Relaxed structures from a DFT study of these cases:
- an inhibitor layer of isopropanol (bound by iPrOH + OH* → C3H7O* + H2O) on amorphous Al2O3 with 7.2 OH per nm²
- a full inhibitor layer of isopropanol (bound by iPrOH + OH* → C3H7O* + H2O) on amorphous Al2O3 with 7.2 OH per nm²

They can include metastable forms and reference structures, such as a clean host or a free molecule. Learned potentials proposed many of the starting structures, and made any amorphous part.

A slab (Al36H14O61), relaxed in r2SCAN+rVV10 with the first 52 atoms held:
111
Lattice="10.3634 0 0 -0.0736 10.699 0 0 0 30" pbc="T T F"
H 0.559 4.656 6
H 9.607 0.713 6.199
H 5.632 10.403 6.731
O 0.467 5.129 6.829
O 9.748 10.666 6.761
H 9.216 6.821 7.071
O 5.081 10.394 7.52
H 5.85 3.325 7.611
H 1.074 0.032 7.696
O 8.667 6.339 7.703
O 9.895 2.857 7.856
O 7.309 9.059 7.923
O 7.394 1.112 8.008
O 5.21 2.731 8.013
O 2.407 3.369 8.13
Al 9.449 4.684 8.081
Al 1.776 5.05 8.104
O 2.843 6.349 8.106
Al 8.641 10.293 8.097
O 1.708 0.529 8.281
Al 1.059 2.227 8.485
Al 5.694 1.061 8.626
O 7.882 4.029 8.639
O 9.609 8.793 8.656
Al 8.473 2.212 8.85
Al 5.698 9.097 8.78
Al 8.071 7.672 8.858
O 3.776 9.044 9.201
Al 3.864 3.176 9.336
O 0.419 4.942 9.326
O 9.387 0.712 9.424
Al 3.141 7.388 9.432
O 4.031 1.361 9.509
O 6.329 7.542 9.528
Al 2.936 10.63 9.5
O 5.972 10.427 9.972
Al 6.879 4.149 10.114
O 0.801 2.328 10.245
O 5.134 4.168 10.174
Al 10.305 8.272 10.16
O 1.593 7.613 10.329
O 9.011 7.104 10.36
O 7.605 2.534 10.503
O 2.728 4.054 10.619
Al 0.226 0.58 10.739
O 4.096 6.629 10.674
Al 0.954 4.024 10.781
O 1.936 10.629 10.955
O 7.274 5.504 11.122
Al 5.875 6.843 11.183
O 9.971 9.604 11.252
Al 4.009 4.947 11.604
Al 5.885 10.123 11.642
Al 8.892 5.933 11.7
O 10.056 4.546 11.954
Al 8.014 1.818 12.089
Al 1.988 7.268 12.083
O 9.743 1.329 12.209
O 6.371 8.449 12.192
O 4.387 10.534 12.499
O 6.887 0.554 12.578
O 2.476 5.65 12.569
O 5.235 5.972 12.621
O 0.266 7.422 12.663
Al 2.551 10.397 12.69
O 4.512 3.569 12.77
Al 10.094 9.123 12.898
O 2.732 8.534 13.064
O 7.629 3.126 13.177
O 2.306 1.428 13.323
O 8.613 5.927 13.511
O 0.876 10.226 13.534
Al 0.395 1.206 13.711
Al 3.492 2.588 13.832
Al 6.01 3.334 13.782
Al 9.674 4.359 13.81
Al 7.061 8.506 13.871
Al 5.344 0.234 14.042
O 8.813 8.619 13.962
O 0.304 2.915 14.344
Al 2.268 5.354 14.312
Al 5.128 6.141 14.325
O 5.07 1.912 14.497
O 0.548 5.511 14.534
Al 9.957 7.037 14.46
H 1.248 3.25 14.659
O 2.625 3.739 14.801
O 6.49 7.145 14.805
O 6.617 9.989 14.786
O 9.393 0.923 14.919
O 6.045 4.715 14.918
O 3.491 6.568 14.879
Al 2.845 8.335 14.933
O 3.881 9.99 14.905
Al 7.641 5.626 15.092
O 0.979 8.043 15.174
O 8.654 4.135 15.34
Al 8.043 10.648 15.652
Al 9.162 2.51 15.866
O 8.854 6.736 15.942
H 3.887 10.061 15.876
H 0.83 8.372 16.069
H 8.569 7.58 16.349
O 7.606 1.557 16.363
O 3.005 8.617 16.69
O 8.494 9.415 16.788
H 6.998 1.767 17.071
O 10.103 2.462 17.298
H 3.039 7.873 17.289
H 0.335 3.172 17.529
H 8.967 9.671 17.58

A slab (Al36C9H32O61), relaxed in r2SCAN+rVV10 with the first 52 atoms held:
138
Lattice="10.3634 0 0 -0.0736 10.699 0 0 0 30" pbc="T T F"
H 0.559 4.656 6
H 9.607 0.713 6.199
H 5.632 10.403 6.731
O 0.467 5.129 6.829
O 9.748 10.666 6.761
H 9.216 6.821 7.071
O 5.081 10.394 7.52
H 5.85 3.325 7.611
H 1.074 0.032 7.696
O 8.667 6.339 7.703
O 9.895 2.857 7.856
O 7.309 9.059 7.923
O 7.394 1.112 8.008
O 5.21 2.731 8.013
O 2.407 3.369 8.13
Al 9.449 4.684 8.081
Al 1.776 5.05 8.104
O 2.843 6.349 8.106
Al 8.641 10.293 8.097
O 1.708 0.529 8.281
Al 1.059 2.227 8.485
Al 5.694 1.061 8.626
O 7.882 4.029 8.639
O 9.609 8.793 8.656
Al 8.473 2.212 8.85
Al 5.698 9.097 8.78
Al 8.071 7.672 8.858
O 3.776 9.044 9.201
Al 3.864 3.176 9.336
O 0.419 4.942 9.326
O 9.387 0.712 9.424
Al 3.141 7.388 9.432
O 4.031 1.361 9.509
O 6.329 7.542 9.528
Al 2.936 10.63 9.5
O 5.972 10.427 9.972
Al 6.879 4.149 10.114
O 0.801 2.328 10.245
O 5.134 4.168 10.174
Al 10.305 8.272 10.16
O 1.593 7.613 10.329
O 9.011 7.104 10.36
O 7.605 2.534 10.503
O 2.728 4.054 10.619
Al 0.226 0.58 10.739
O 4.096 6.629 10.674
Al 0.954 4.024 10.781
O 1.936 10.629 10.955
O 7.274 5.504 11.122
Al 5.875 6.843 11.183
O 9.971 9.604 11.252
Al 4.009 4.947 11.604
Al 5.886 10.122 11.643
Al 8.894 5.932 11.703
O 10.055 4.542 11.956
Al 8.013 1.816 12.088
Al 1.983 7.268 12.081
O 9.743 1.334 12.205
O 6.371 8.448 12.194
O 4.387 10.53 12.505
O 6.89 0.55 12.577
O 2.474 5.651 12.563
O 5.233 5.972 12.621
O 0.259 7.415 12.658
Al 2.548 10.398 12.69
O 4.519 3.563 12.753
Al 10.093 9.119 12.899
O 2.719 8.538 13.064
O 7.632 3.126 13.176
O 2.306 1.425 13.322
O 8.61 5.918 13.516
O 0.866 10.23 13.543
Al 0.385 1.211 13.709
Al 3.497 2.585 13.814
Al 6.01 3.336 13.772
Al 9.671 4.348 13.816
Al 7.061 8.503 13.874
Al 5.343 0.23 14.05
O 8.813 8.612 13.966
Al 2.267 5.356 14.305
Al 5.123 6.147 14.324
O 0.314 2.912 14.351
O 5.072 1.912 14.487
O 0.548 5.509 14.533
Al 9.951 7.029 14.461
H 1.259 3.25 14.647
O 2.641 3.743 14.779
O 6.487 7.143 14.81
O 6.62 9.987 14.791
O 9.356 0.941 14.898
O 6.037 4.716 14.91
O 3.483 6.577 14.866
Al 2.839 8.34 14.933
O 3.878 9.988 14.911
Al 7.636 5.617 15.097
O 0.968 8.047 15.175
O 8.646 4.118 15.345
Al 8.044 10.646 15.664
Al 9.123 2.492 15.894
O 8.852 6.719 15.945
H 3.874 10.075 15.883
H 0.742 8.492 16.001
H 8.578 7.56 16.364
O 7.617 1.51 16.473
O 3.025 8.603 16.685
H 2.207 1.816 16.826
H 1.008 4.016 16.837
O 8.545 9.4 16.774
H 4.98 1.142 17.03
H 5.936 3.471 17.182
O 10.072 2.482 17.32
H 2.12 6.847 17.292
H 4.569 6.579 17.485
H 5.872 10.43 17.542
C 0.833 3.277 17.634
H 8.926 9.661 17.614
C 6.939 1.655 17.748
C 2.065 2.391 17.746
C 2.724 7.678 17.702
C 5.704 0.774 17.762
H 2.966 2.987 17.915
C 6.602 3.113 17.97
H 7.509 3.721 17.982
C 4.009 7.091 18.27
H 0.986 8.789 18.359
H 7.646 1.325 18.519
H 1.944 1.686 18.572
H 5.231 0.805 18.745
H 4.634 7.893 18.67
H 10.067 4.698 18.795
C 1.902 8.367 18.782
H 6.1 3.236 18.932
C 0.568 4.043 18.92
H 3.803 6.375 19.07
H 1.429 4.658 19.195
H 2.476 9.19 19.215
H 1.625 7.672 19.577
H 0.361 3.346 19.736
